Relaxed structures from a DFT study of interstitial Ti at the Lomer edge dislocation in Si (Fd-3m)

They can include metastable forms and reference structures, such as a clean host or a free molecule. Learned potentials proposed many of the starting structures, and made any amorphous part.

The defect in the dipole's cell (Si560Ti, charge +1, net moment 1 μB), relaxed in r2SCAN:
561
Lattice="19.118 -19.3038 -1.9265 19.1181 19.3038 1.9234 0 0 15.3992" pbc="T T T"
Si 19.218 -17.231 0.008
Si 21.232 -15.852 0
Si 17.428 -15.803 0.012
Si 15.893 -11.673 -0.001
Si 19.64 -11.716 0.008
Si 23.472 -11.726 0
Si 12.125 -11.55 0.001
Si 25.45 -10.368 0
Si 10.191 -10.289 -0.001
Si 14.048 -10.287 -0.001
Si 17.783 -10.311 0
Si 21.56 -10.33 0.002
Si 8.27 -6.471 -0.001
Si 12.111 -6.469 -0.001
Si 15.821 -6.305 -0.001
Si 19.522 -6.19 -0.001
Si 23.385 -6.165 -0.001
Si 27.322 -6.056 0.004
Si 31.255 -6.045 0
Si 10.19 -5.236 -0.001
Si 6.487 -5.021 -0.001
Si 13.893 -5.019 -0.001
Si 17.571 -4.811 -0.002
Si 21.385 -4.803 -0.001
Si 25.273 -4.741 0.001
Si 33.311 -4.739 0.005
Si 29.277 -4.602 0.017
Si 9.003 -1.244 -0.001
Si 11.384 -1.243 -0.001
Si 5.419 -0.763 0
Si 14.973 -0.762 -0.002
Si 1.558 -0.702 0.004
Si 18.843 -0.706 -0.001
Si 22.714 -0.665 -0.001
Si 31.823 -0.69 -0.017
Si 35.972 -0.628 0.008
Si 26.652 -0.542 0.005
Si 18.854 -18.586 1.924
Si 17.594 -14.46 1.937
Si 21.402 -14.486 1.926
Si 19.545 -13.088 1.928
Si 23.402 -13.13 1.924
Si 15.825 -12.986 1.923
Si 10.191 -9.008 1.924
Si 14.047 -9.004 1.924
Si 17.778 -8.976 1.924
Si 21.551 -8.943 1.925
Si 25.44 -8.938 1.926
Si 29.305 -8.931 1.924
Si 8.259 -7.745 1.924
Si 12.122 -7.743 1.924
Si 15.889 -7.616 1.924
Si 19.623 -7.556 1.924
Si 23.468 -7.562 1.925
Si 27.364 -7.494 1.93
Si 10.191 -3.991 1.924
Si 6.581 -3.72 1.924
Si 13.801 -3.719 1.924
Si 17.383 -3.455 1.923
Si 21.207 -3.433 1.923
Si 25.15 -3.342 1.924
Si 33.456 -3.348 1.928
Si 29.277 -3.139 1.938
Si 8.502 -2.475 1.924
Si 11.879 -2.476 1.924
Si 4.986 -2.095 1.925
Si 15.397 -2.094 1.923
Si 19.192 -2.049 1.923
Si 23.047 -2.018 1.924
Si 31.524 -1.96 1.939
Si 35.554 -2.003 1.916
Si 27.043 -1.897 1.927
Si 7.944 1.898 1.925
Si 12.448 1.897 1.924
Si 3.948 2.028 1.927
Si 16.449 2.024 1.923
Si 20.306 2.057 1.923
Si 24.102 2.101 1.924
Si 31.011 2.447 1.916
Si 27.622 2.479 1.922
Si 10.196 3.112 1.924
Si 6.052 3.348 1.925
Si 14.343 3.344 1.924
Si 18.289 3.44 1.924
Si 22.115 3.463 1.924
Si 25.7 3.724 1.923
Si 32.905 3.739 1.919
Si 29.327 3.976 1.915
Si 8.257 7.484 1.925
Si 12.13 7.483 1.924
Si 16.036 7.571 1.924
Si 19.878 7.565 1.923
Si 23.612 7.624 1.922
Si 27.385 7.74 1.92
Si 10.192 8.925 1.925
Si 14.055 8.934 1.924
Si 17.953 8.958 1.923
Si 21.722 8.987 1.923
Si 25.46 9.005 1.921
Si 23.679 12.993 1.923
Si 16.093 13.139 1.92
Si 19.974 13.11 1.925
Si 18.1 14.491 1.94
Si 21.927 14.489 1.925
Si 34.551 2.17 1.989
Si 19.203 -17.242 3.848
Si 21.221 -15.861 3.847
Si 17.396 -15.834 3.847
Si 15.891 -11.673 3.848
Si 19.635 -11.72 3.848
Si 23.469 -11.729 3.848
Si 12.122 -11.55 3.849
Si 25.447 -10.371 3.848
Si 10.19 -10.288 3.849
Si 14.046 -10.288 3.848
Si 17.781 -10.312 3.848
Si 21.557 -10.333 3.847
Si 8.27 -6.471 3.849
Si 12.111 -6.469 3.848
Si 15.821 -6.304 3.848
Si 19.524 -6.189 3.848
Si 23.391 -6.161 3.848
Si 31.267 -6.04 3.849
Si 10.19 -5.236 3.849
Si 6.488 -5.021 3.849
Si 13.893 -5.019 3.849
Si 17.573 -4.81 3.848
Si 21.389 -4.802 3.848
Si 25.282 -4.738 3.849
Si 9.001 -1.243 3.848
Si 11.383 -1.242 3.849
Si 5.412 -0.763 3.849
Si 14.973 -0.762 3.848
Si 18.844 -0.706 3.848
Si 22.716 -0.665 3.848
Si 35.905 -0.659 3.847
Si 31.945 -0.558 3.837
Si 26.657 -0.544 3.85
Si 7.547 0.547 3.849
Si 12.84 0.547 3.849
Si 3.607 0.673 3.849
Si 16.781 0.671 3.848
Si 20.653 0.714 3.848
Si 24.524 0.767 3.849
Si 28.115 1.244 3.847
Si 30.497 1.236 3.849
Si 10.195 4.573 3.849
Si 6.173 4.744 3.85
Si 14.218 4.741 3.849
Si 18.111 4.81 3.848
Si 21.927 4.819 3.848
Si 25.607 5.024 3.848
Si 29.319 5.227 3.842
Si 8.234 6.037 3.849
Si 12.156 6.035 3.849
Si 16.109 6.169 3.849
Si 19.974 6.198 3.848
Si 23.679 6.313 3.848
Si 27.397 6.464 3.844
Si 31.229 6.478 3.848
Si 21.722 10.322 3.848
Si 25.458 10.289 3.847
Si 14.052 10.369 3.849
Si 17.951 10.351 3.846
Si 16.03 11.736 3.848
Si 19.875 11.743 3.85
Si 23.614 11.679 3.848
Si 22.117 15.846 3.849
Si 18.282 15.884 3.847
Si 20.308 17.257 3.848
Si 27.336 -6.046 3.853
Si 33.334 -4.748 3.85
Si 29.295 -4.593 3.857
Si 1.543 -0.705 3.85
Si 34.089 0.759 3.853
Si 33.013 5.032 3.851
Si 12.122 11.815 3.852
Si 18.854 -18.586 5.772
Si 17.594 -14.46 5.758
Si 21.401 -14.487 5.769
Si 19.545 -13.088 5.767
Si 23.401 -13.131 5.77
Si 15.825 -12.987 5.773
Si 10.191 -9.009 5.774
Si 14.047 -9.004 5.773
Si 17.779 -8.976 5.772
Si 21.552 -8.942 5.77
Si 25.442 -8.938 5.771
Si 29.308 -8.93 5.772
Si 8.259 -7.745 5.774
Si 12.122 -7.743 5.773
Si 15.89 -7.616 5.773
Si 19.624 -7.556 5.772
Si 23.469 -7.562 5.771
Si 27.366 -7.495 5.772
Si 10.191 -3.991 5.774
Si 6.581 -3.72 5.774
Si 13.802 -3.718 5.773
Si 17.384 -3.455 5.773
Si 21.209 -3.432 5.772
Si 25.155 -3.34 5.772
Si 33.458 -3.346 5.772
Si 29.299 -3.12 5.772
Si 8.503 -2.475 5.773
Si 11.879 -2.475 5.774
Si 4.986 -2.096 5.774
Si 15.397 -2.094 5.773
Si 19.193 -2.049 5.773
Si 23.05 -2.018 5.773
Si 35.563 -2.02 5.772
Si 27.05 -1.896 5.772
Si 31.559 -1.906 5.772
Si 7.941 1.897 5.774
Si 12.448 1.897 5.774
Si 3.942 2.026 5.774
Si 16.448 2.024 5.773
Si 20.305 2.057 5.773
Si 24.101 2.101 5.773
Si 34.522 2.107 5.771
Si 27.621 2.478 5.772
Si 31.003 2.469 5.772
Si 10.195 3.112 5.774
Si 6.047 3.346 5.773
Si 14.342 3.344 5.774
Si 18.288 3.44 5.773
Si 22.114 3.464 5.773
Si 25.699 3.723 5.773
Si 32.918 3.724 5.772
Si 29.315 3.987 5.772
Si 8.257 7.483 5.774
Si 12.13 7.482 5.774
Si 16.036 7.571 5.773
Si 19.877 7.566 5.772
Si 23.611 7.625 5.773
Si 27.385 7.738 5.772
Si 10.192 8.924 5.775
Si 14.055 8.934 5.774
Si 17.953 8.96 5.772
Si 21.721 8.988 5.774
Si 25.46 9.004 5.773
Si 23.68 12.993 5.772
Si 16.108 13.135 5.775
Si 19.971 13.116 5.771
Si 18.104 14.505 5.771
Si 21.927 14.489 5.773
Si 19.218 -17.232 7.688
Si 21.232 -15.852 7.695
Si 17.428 -15.804 7.683
Si 15.893 -11.673 7.697
Si 19.639 -11.716 7.687
Si 23.471 -11.728 7.693
Si 12.125 -11.55 7.696
Si 25.448 -10.371 7.694
Si 10.191 -10.289 7.698
Si 14.048 -10.287 7.697
Si 17.782 -10.311 7.697
Si 21.56 -10.33 7.692
Si 8.27 -6.471 7.699
Si 12.111 -6.469 7.698
Si 15.822 -6.305 7.698
Si 19.525 -6.189 7.697
Si 23.39 -6.163 7.696
Si 27.336 -6.047 7.691
Si 31.267 -6.041 7.695
Si 10.19 -5.236 7.698
Si 6.488 -5.021 7.699
Si 13.894 -5.019 7.698
Si 17.573 -4.811 7.697
Si 21.389 -4.803 7.697
Si 25.281 -4.74 7.695
Si 33.333 -4.748 7.694
Si 29.295 -4.593 7.687
Si 9.001 -1.243 7.698
Si 11.383 -1.242 7.699
Si 5.412 -0.763 7.699
Si 14.973 -0.762 7.698
Si 1.543 -0.705 7.698
Si 18.844 -0.706 7.698
Si 22.716 -0.665 7.697
Si 35.906 -0.659 7.696
Si 31.944 -0.558 7.706
Si 26.657 -0.544 7.695
Si 7.547 0.547 7.698
Si 12.839 0.547 7.698
Si 3.607 0.673 7.699
Si 16.781 0.671 7.698
Si 20.653 0.714 7.697
Si 24.524 0.767 7.697
Si 34.089 0.759 7.69
Si 28.115 1.244 7.697
Si 30.497 1.236 7.696
Si 10.195 4.572 7.698
Si 6.173 4.744 7.697
Si 14.218 4.741 7.699
Si 18.111 4.81 7.698
Si 21.926 4.82 7.698
Si 25.607 5.024 7.697
Si 33.012 5.032 7.693
Si 29.319 5.227 7.703
Si 8.234 6.036 7.698
Si 12.156 6.035 7.698
Si 16.109 6.169 7.698
Si 19.973 6.2 7.698
Si 23.679 6.313 7.697
Si 27.397 6.464 7.701
Si 31.228 6.478 7.695
Si 17.955 10.348 7.699
Si 21.72 10.326 7.698
Si 25.458 10.29 7.698
Si 14.056 10.368 7.698
Si 16.036 11.731 7.699
Si 19.874 11.749 7.698
Si 23.614 11.68 7.697
Si 12.128 11.816 7.698
Si 22.118 15.846 7.698
Si 18.289 15.873 7.698
Si 20.309 17.253 7.697
Si 18.894 -18.555 9.626
Si 21.411 -14.479 9.617
Si 17.617 -14.438 9.601
Si 19.561 -13.071 9.613
Si 23.408 -13.125 9.62
Si 15.831 -12.984 9.624
Si 10.192 -9.009 9.623
Si 14.047 -9.004 9.623
Si 17.78 -8.977 9.621
Si 21.55 -8.946 9.62
Si 25.44 -8.939 9.618
Si 29.305 -8.932 9.619
Si 8.259 -7.745 9.623
Si 12.122 -7.743 9.623
Si 15.89 -7.617 9.622
Si 19.624 -7.556 9.621
Si 23.466 -7.565 9.619
Si 27.364 -7.495 9.614
Si 10.191 -3.991 9.623
Si 6.581 -3.721 9.623
Si 13.802 -3.719 9.623
Si 17.383 -3.456 9.622
Si 21.207 -3.433 9.622
Si 25.15 -3.343 9.619
Si 33.456 -3.348 9.616
Si 29.276 -3.139 9.606
Si 8.502 -2.475 9.623
Si 11.879 -2.476 9.623
Si 4.986 -2.095 9.624
Si 15.397 -2.094 9.622
Si 19.192 -2.049 9.622
Si 23.047 -2.018 9.621
Si 31.525 -1.96 9.606
Si 35.554 -2.003 9.627
Si 27.043 -1.898 9.617
Si 7.944 1.897 9.623
Si 12.448 1.897 9.623
Si 3.948 2.028 9.621
Si 16.449 2.024 9.623
Si 20.306 2.057 9.622
Si 24.102 2.101 9.621
Si 34.55 2.17 9.554
Si 31.011 2.447 9.628
Si 27.622 2.479 9.622
Si 10.196 3.112 9.623
Si 6.051 3.348 9.622
Si 14.343 3.344 9.623
Si 18.289 3.44 9.623
Si 22.115 3.464 9.622
Si 25.699 3.724 9.623
Si 32.905 3.739 9.624
Si 29.327 3.976 9.63
Si 8.257 7.483 9.622
Si 12.13 7.482 9.623
Si 16.037 7.571 9.624
Si 19.878 7.566 9.624
Si 23.612 7.625 9.622
Si 27.385 7.74 9.625
Si 10.193 8.924 9.622
Si 14.056 8.934 9.623
Si 17.953 8.959 9.625
Si 21.722 8.988 9.622
Si 25.46 9.005 9.624
Si 23.68 12.994 9.622
Si 16.108 13.135 9.622
Si 19.971 13.116 9.625
Si 18.104 14.505 9.625
Si 21.927 14.489 9.622
Si 19.265 -17.22 11.547
Si 21.261 -15.841 11.547
Si 17.519 -15.749 11.546
Si 15.896 -11.67 11.548
Si 19.638 -11.718 11.547
Si 23.471 -11.727 11.546
Si 12.125 -11.549 11.548
Si 25.449 -10.368 11.546
Si 10.191 -10.288 11.548
Si 14.049 -10.287 11.548
Si 17.784 -10.309 11.548
Si 21.559 -10.331 11.546
Si 8.27 -6.471 11.549
Si 12.111 -6.469 11.548
Si 15.821 -6.306 11.548
Si 19.522 -6.191 11.547
Si 23.384 -6.166 11.545
Si 27.321 -6.057 11.539
Si 31.255 -6.045 11.544
Si 10.19 -5.236 11.548
Si 6.487 -5.021 11.548
Si 13.893 -5.02 11.548
Si 17.572 -4.811 11.547
Si 21.385 -4.803 11.546
Si 25.273 -4.741 11.543
Si 33.311 -4.739 11.539
Si 29.277 -4.604 11.526
Si 9.003 -1.244 11.548
Si 11.384 -1.243 11.549
Si 5.419 -0.763 11.548
Si 14.973 -0.762 11.547
Si 1.558 -0.702 11.544
Si 18.843 -0.706 11.547
Si 22.713 -0.665 11.546
Si 35.972 -0.629 11.535
Si 26.651 -0.542 11.539
Si 7.552 0.549 11.548
Si 12.84 0.547 11.548
Si 3.619 0.679 11.549
Si 16.781 0.671 11.547
Si 20.652 0.714 11.547
Si 24.521 0.768 11.545
Si 34.253 0.956 11.53
Si 28.113 1.244 11.546
Si 30.497 1.201 11.55
Si 10.197 4.573 11.548
Si 6.177 4.745 11.547
Si 14.219 4.741 11.548
Si 18.112 4.81 11.548
Si 21.929 4.819 11.548
Si 25.61 5.024 11.548
Si 8.237 6.037 11.547
Si 12.157 6.036 11.548
Si 16.11 6.169 11.548
Si 19.976 6.198 11.548
Si 23.681 6.313 11.548
Si 31.232 6.482 11.546
Si 21.722 10.323 11.547
Si 25.457 10.292 11.547
Si 14.052 10.368 11.548
Si 16.029 11.736 11.549
Si 19.875 11.743 11.546
Si 23.612 11.681 11.547
Si 12.122 11.814 11.545
Si 22.117 15.846 11.547
Si 18.283 15.884 11.549
Si 20.308 17.257 11.547
Si 31.824 -0.688 11.561
Si 33.017 5.036 11.55
Si 29.326 5.226 11.552
Si 27.401 6.462 11.55
Si 17.951 10.351 11.55
Si 18.894 -18.555 13.469
Si 21.411 -14.478 13.477
Si 17.617 -14.438 13.492
Si 19.561 -13.071 13.481
Si 23.408 -13.125 13.474
Si 15.831 -12.984 13.472
Si 10.191 -9.009 13.474
Si 14.047 -9.004 13.473
Si 17.78 -8.976 13.474
Si 21.55 -8.946 13.473
Si 25.441 -8.937 13.472
Si 29.305 -8.931 13.472
Si 8.259 -7.745 13.474
Si 12.122 -7.743 13.473
Si 15.89 -7.617 13.473
Si 19.624 -7.555 13.473
Si 23.467 -7.563 13.472
Si 27.365 -7.492 13.472
Si 10.191 -3.991 13.473
Si 6.582 -3.721 13.473
Si 13.801 -3.72 13.473
Si 17.38 -3.456 13.472
Si 21.2 -3.435 13.472
Si 25.126 -3.351 13.471
Si 33.367 -3.353 13.472
Si 29.165 -3.186 13.47
Si 8.503 -2.475 13.473
Si 11.879 -2.477 13.473
Si 4.99 -2.093 13.474
Si 15.395 -2.094 13.472
Si 19.188 -2.049 13.472
Si 23.036 -2.018 13.472
Si 31.359 -2.041 13.473
Si 35.664 -2.026 13.472
Si 26.999 -1.89 13.471
Ti 33.69 -0.517 13.473
Si 7.951 1.897 13.473
Si 12.451 1.897 13.473
Si 3.965 2.029 13.474
Si 16.451 2.024 13.473
Si 20.31 2.057 13.472
Si 24.11 2.1 13.473
Si 34.674 2.264 13.471
Si 31.036 2.425 13.472
Si 27.637 2.481 13.472
Si 10.2 3.112 13.473
Si 6.062 3.349 13.473
Si 14.345 3.344 13.473
Si 18.292 3.44 13.473
Si 22.121 3.463 13.473
Si 25.709 3.723 13.472
Si 32.927 3.73 13.472
Si 29.354 3.968 13.472
Si 8.257 7.483 13.473
Si 12.13 7.483 13.473
Si 16.036 7.571 13.473
Si 19.878 7.565 13.473
Si 23.612 7.625 13.472
Si 27.384 7.742 13.472
Si 10.192 8.925 13.472
Si 14.055 8.934 13.473
Si 17.953 8.958 13.473
Si 21.722 8.987 13.472
Si 25.459 9.007 13.472
Si 23.679 12.994 13.472
Si 16.093 13.139 13.477
Si 19.974 13.11 13.472
Si 18.1 14.491 13.457
Si 21.926 14.49 13.471
Si 7.552 0.549 15.398
Si 12.84 0.547 15.398
Si 3.619 0.679 15.399
Si 16.781 0.671 15.398
Si 20.653 0.714 15.398
Si 24.521 0.768 15.4
Si 34.254 0.957 15.412
Si 28.113 1.244 15.397
Si 30.498 1.2 15.395
Si 10.197 4.573 15.398
Si 6.177 4.746 15.399
Si 14.219 4.741 15.398
Si 18.112 4.81 15.398
Si 21.929 4.818 15.398
Si 25.61 5.024 15.397
Si 33.016 5.036 15.393
Si 29.325 5.226 15.392
Si 8.237 6.038 15.399
Si 12.157 6.036 15.398
Si 16.11 6.169 15.398
Si 19.976 6.198 15.398
Si 23.681 6.312 15.397
Si 27.401 6.462 15.394
Si 31.232 6.482 15.397
Si 17.951 10.349 15.398
Si 21.721 10.323 15.397
Si 25.457 10.292 15.397
Si 14.051 10.368 15.398
Si 16.03 11.733 15.398
Si 19.874 11.744 15.398
Si 23.612 11.681 15.397
Si 12.121 11.816 15.398
Si 18.341 15.828 15.398
Si 22.123 15.844 15.398
Si 20.323 17.266 15.397
